Relaxed structures: P-3m1 SrZn2As2(0001) on P63/mmc MoSe2(0001)

4 cells of SrZn2As2(0001) on 7 of MoSe2(0001), with [2-1-10] along [5-4-10]; the film is strained by +4.2% and +4.2% in the plane and −2.5% along its normal. The learned potential PET-MAD placed the film on the substrate, for up to three pairs of terminations. DFT then relaxed up to 6 Å on each side of the interface, with the rest of the substrate held and the rest of the film rigid, and the same atoms of each slab alone.

The interface (32 As, 28 Mo, 56 Se, 16 Sr and 32 Zn atoms), relaxed in r2SCAN+rVV10:
164
Lattice="-1.655 8.5995 0 -6.6199 -5.733 0 0 0 67.2" pbc="T T F"
Se -6.615 -1.911 7.601
Se -3.305 -1.911 7.601
Se -4.96 0.955 7.601
Se -1.65 0.955 7.601
Se -6.615 3.822 7.601
Se -3.305 3.822 7.601
Se -1.65 6.688 7.601
Mo -6.617 -3.823 9.256
Mo -4.962 -0.956 9.256
Mo -1.652 -0.956 9.256
Mo -6.617 1.91 9.256
Mo -3.307 1.91 9.256
Mo -4.962 4.777 9.256
Mo -1.652 4.777 9.256
Se -6.617 -1.912 10.905
Se -3.307 -1.912 10.905
Se -4.962 0.954 10.905
Se -1.653 0.954 10.905
Se -6.617 3.821 10.905
Se -3.308 3.821 10.905
Se -1.653 6.687 10.905
Se -6.62 -3.822 14.19
Se -4.965 -0.955 14.19
Se -1.655 -0.956 14.19
Se -6.62 1.911 14.19
Se -3.31 1.911 14.19
Se -4.965 4.777 14.19
Se -1.655 4.777 14.19
Mo -6.62 -1.911 15.849
Mo -3.31 -1.911 15.849
Mo -4.965 0.956 15.849
Mo -1.655 0.955 15.849
Mo -6.62 3.822 15.849
Mo -3.31 3.822 15.849
Mo -1.655 6.689 15.849
Se -6.62 -3.822 17.508
Se -4.965 -0.955 17.508
Se -1.655 -0.956 17.508
Se -6.62 1.911 17.508
Se -3.31 1.911 17.508
Se -4.965 4.777 17.508
Se -1.655 4.777 17.508
Se -6.62 -1.911 20.752
Se -3.31 -1.911 20.752
Se -4.965 0.956 20.752
Se -1.655 0.955 20.752
Se -6.62 3.822 20.752
Se -3.31 3.822 20.752
Se -1.655 6.689 20.752
Mo -6.62 -3.822 22.412
Mo -4.965 -0.955 22.412
Mo -1.655 -0.956 22.412
Mo -6.62 1.911 22.412
Mo -3.31 1.911 22.412
Mo -4.965 4.777 22.412
Mo -1.655 4.777 22.412
Se -6.62 -1.911 24.071
Se -3.31 -1.911 24.071
Se -4.965 0.956 24.071
Se -1.655 0.955 24.071
Se -6.62 3.822 24.071
Se -3.31 3.822 24.071
Se -1.655 6.689 24.071
Se -6.604 -3.817 27.289
Se -4.95 -0.959 27.3
Se -1.644 -0.964 27.287
Se -6.612 1.917 27.301
Se -3.31 1.912 27.288
Se -4.956 4.775 27.316
Se -1.65 4.772 27.3
Mo -1.646 0.953 28.929
Mo -6.611 -1.91 28.952
Mo -3.292 -1.909 28.962
Mo -4.958 0.951 28.951
Mo -6.618 3.825 28.965
Mo -3.3 3.811 28.963
Mo -1.644 6.686 28.95
Se -6.632 -3.814 30.6
Se -4.949 -0.957 30.617
Se -1.629 -0.943 30.596
Se -6.614 1.913 30.618
Se -3.299 1.887 30.598
Se -4.953 4.777 30.633
Se -1.647 4.774 30.618
Zn -4.884 4.78 33.556
Zn -4.049 0.481 33.687
Zn -0.747 3.341 33.687
Zn -1.57 7.65 33.688
As -6.537 -0.002 34.024
As -5.7 -4.308 34.056
As -2.411 -1.441 34.055
As -3.226 2.881 34.054
Sr -4.876 -1.916 36.077
Sr -1.569 0.963 36.078
Sr -5.698 2.405 36.077
Sr -2.408 5.266 36.079
As -4.051 0.485 37.978
As -0.741 3.354 37.978
As -4.878 4.786 37.986
As -1.566 7.653 37.978
Zn -5.706 -4.292 38.662
Zn -2.396 -1.425 38.662
Zn -6.533 0.008 38.662
Zn -3.223 2.874 38.662
Zn -4.049 0.486 40.538
Zn -0.739 3.353 40.538
Zn -4.876 4.786 40.538
Zn -1.566 7.652 40.538
As -5.703 -4.291 41.214
As -2.394 -1.424 41.214
As -6.531 0.009 41.214
As -3.221 2.876 41.214
Sr -4.876 -1.903 43.132
Sr -1.566 0.964 43.132
Sr -5.704 2.397 43.132
Sr -2.394 5.264 43.132
As -4.049 0.488 45.053
As -0.739 3.354 45.053
As -4.877 4.788 45.053
As -1.567 7.654 45.053
Zn -5.706 -4.292 45.726
Zn -2.396 -1.425 45.726
Zn -6.533 0.008 45.726
Zn -3.223 2.874 45.726
Zn -4.049 0.486 47.602
Zn -0.739 3.353 47.602
Zn -4.876 4.786 47.602
Zn -1.566 7.652 47.602
As -5.703 -4.291 48.277
As -2.394 -1.424 48.277
As -6.531 0.009 48.277
As -3.221 2.876 48.277
Sr -4.876 -1.903 50.196
Sr -1.566 0.964 50.196
Sr -5.704 2.397 50.196
Sr -2.394 5.264 50.196
As -4.049 0.488 52.117
As -0.739 3.354 52.117
As -4.877 4.788 52.117
As -1.567 7.654 52.117
Zn -5.706 -4.292 52.79
Zn -2.396 -1.425 52.79
Zn -6.533 0.008 52.79
Zn -3.223 2.874 52.79
Zn -4.049 0.486 54.666
Zn -0.739 3.353 54.666
Zn -4.876 4.786 54.666
Zn -1.566 7.652 54.666
As -5.703 -4.291 55.341
As -2.394 -1.424 55.341
As -6.531 0.009 55.341
As -3.221 2.876 55.341
Sr -4.874 -1.899 57.262
Sr -1.564 0.968 57.262
Sr -5.702 2.401 57.262
Sr -2.392 5.268 57.262
As -4.051 0.487 59.304
As -0.741 3.353 59.304
As -4.879 4.787 59.304
As -1.569 7.653 59.304
Zn -5.703 -4.29 59.616
Zn -2.393 -1.423 59.616
Zn -6.531 0.01 59.616
Zn -3.221 2.877 59.616

The strained slab of P-3m1 SrZn2As2(0001) alone (32 As, 16 Sr and 32 Zn atoms), relaxed in r2SCAN+rVV10:
80
Lattice="-1.655 8.5995 0 -6.6199 -5.733 0 0 0 40.32" pbc="T T F"
Zn -4.052 0.486 7.208
Zn -0.743 3.352 7.209
Zn -4.88 4.784 7.207
Zn -1.569 7.652 7.21
As -5.708 -4.293 7.525
As -2.399 -1.427 7.526
As -6.536 0.007 7.523
As -3.227 2.873 7.523
Sr -4.88 -1.904 9.569
Sr -1.57 0.961 9.564
Sr -5.708 2.395 9.569
Sr -2.397 5.261 9.569
As -4.048 0.484 11.487
As -0.738 3.351 11.487
As -4.875 4.784 11.488
As -1.565 7.651 11.487
Zn -5.701 -4.294 12.158
Zn -2.391 -1.428 12.158
Zn -6.528 0.005 12.158
Zn -3.218 2.872 12.158
Zn -4.043 0.484 14.035
Zn -0.733 3.35 14.035
Zn -4.871 4.783 14.035
Zn -1.561 7.65 14.035
As -5.698 -4.293 14.71
As -2.388 -1.427 14.71
As -6.526 0.007 14.71
As -3.216 2.873 14.71
Sr -4.871 -1.905 16.628
Sr -1.561 0.962 16.628
Sr -5.698 2.395 16.628
Sr -2.389 5.261 16.628
As -4.044 0.486 18.549
As -0.734 3.352 18.549
As -4.872 4.785 18.549
As -1.562 7.652 18.549
Zn -5.701 -4.294 19.222
Zn -2.391 -1.428 19.222
Zn -6.528 0.005 19.222
Zn -3.218 2.872 19.222
Zn -4.043 0.484 21.099
Zn -0.733 3.35 21.099
Zn -4.871 4.783 21.099
Zn -1.561 7.65 21.099
As -5.698 -4.293 21.774
As -2.388 -1.427 21.774
As -6.526 0.007 21.774
As -3.216 2.873 21.774
Sr -4.871 -1.905 23.692
Sr -1.561 0.962 23.692
Sr -5.698 2.395 23.692
Sr -2.389 5.261 23.692
As -4.044 0.486 25.613
As -0.734 3.352 25.613
As -4.872 4.785 25.613
As -1.562 7.652 25.613
Zn -5.701 -4.294 26.286
Zn -2.391 -1.428 26.286
Zn -6.528 0.005 26.286
Zn -3.218 2.872 26.286
Zn -4.043 0.484 28.162
Zn -0.733 3.35 28.162
Zn -4.871 4.783 28.162
Zn -1.561 7.65 28.162
As -5.698 -4.293 28.838
As -2.388 -1.427 28.838
As -6.526 0.007 28.838
As -3.216 2.873 28.838
Sr -4.869 -1.901 30.758
Sr -1.559 0.966 30.758
Sr -5.696 2.399 30.758
Sr -2.387 5.265 30.758
As -4.046 0.484 32.8
As -0.736 3.351 32.8
As -4.873 4.784 32.8
As -1.563 7.651 32.8
Zn -5.698 -4.292 33.113
Zn -2.388 -1.426 33.113
Zn -6.526 0.008 33.113
Zn -3.216 2.874 33.113
